Relaxed surfaces of NZr2O2 (P-3m1)

Miller indices refer to the conventional cell with roughly a = 3.5 Å, c = 5.4 Å. A slab's termination, or an adsorbate's site, needn't be the most stable one. Unless it was free, the lattice is the bulk crystal's, which may come from another functional.

A (0001) slab (3 N, 6 O and 6 Zr atoms), relaxed in r2SCAN:
15
Lattice="3.363 0 0 -1.6815 2.9125 0 0 0 31.374" pbc="T T F"
O 0 1.942 7.452
Zr 1.682 0.971 8.351
N 0 0 9.681
Zr 0 1.942 10.984
O 1.682 0.971 11.961
O 0 1.942 13.613
Zr 1.682 0.971 14.295
N 0 0 15.687
Zr 0 1.942 17.079
O 1.682 0.971 17.761
O 0 1.942 19.413
Zr 1.682 0.971 20.39
N 0 0 21.693
Zr 0 1.942 23.023
O 1.682 0.971 23.922
